Relaxed structures: Fddd Sc2Se3(001) on Pm-3m SrTiO3(110)

1 cell of Sc2Se3(001) on 2 of SrTiO3(110), with [1-10] along [1-11]; the film is strained by +1.8% and +1.5% in the plane and −0.6% along its normal. The learned potential PET-MAD placed the film on the substrate, for up to three pairs of terminations. DFT then relaxed up to 6 Å on each side of the interface, with the rest of the substrate held and the rest of the film rigid, and the same atoms of each slab alone.

The strained slab of Fddd Sc2Se3(001) alone (16 Sc and 24 Se atoms), relaxed in r2SCAN+rVV10:
40
Lattice="3.902 5.5182 0 -3.902 5.5182 0 0 0 34.56" pbc="T T F"
Se 1.984 6.829 6.811
Se -1.948 7.231 6.811
Sc 1.969 4.271 7.157
Sc 0.018 7.031 8.638
Sc 0.019 1.513 8.659
Se -0.007 4.255 8.787
Se 0.043 9.805 8.787
Se 1.929 6.972 10.579
Se -1.892 7.088 10.58
Sc 1.97 4.271 10.688
Sc 0.02 7.03 12.525
Se 0.057 4.316 12.553
Se -0.022 9.746 12.553
Sc -1.932 4.271 14.387
Se -1.892 7.028 14.421
Se 1.933 7.031 14.421
Sc 1.968 4.271 14.454
Se -0.023 4.314 16.289
Sc 0.021 7.034 16.316
Se 0.057 9.75 16.29
Sc -1.931 4.273 18.24
Se -1.892 6.99 18.268
Se 1.926 7.075 18.268
Sc 0.017 1.511 20.1
Se -0.017 4.271 20.135
Se 0.058 9.788 20.136
Sc 0.019 7.03 20.172
Sc -1.931 4.27 22.03
Se -1.974 6.987 22.004
Se 2.008 7.075 22.005
Sc 0.019 1.512 23.875
Se -0.015 4.212 23.975
Se 0.053 9.85 23.976
Se -1.896 7.046 25.767
Se 1.93 7.014 25.766
Sc -1.936 4.273 25.921
Sc 1.968 4.274 25.906
Sc 0.017 1.516 27.381
Se 0.006 9.99 27.75
Se 0.028 4.072 27.751
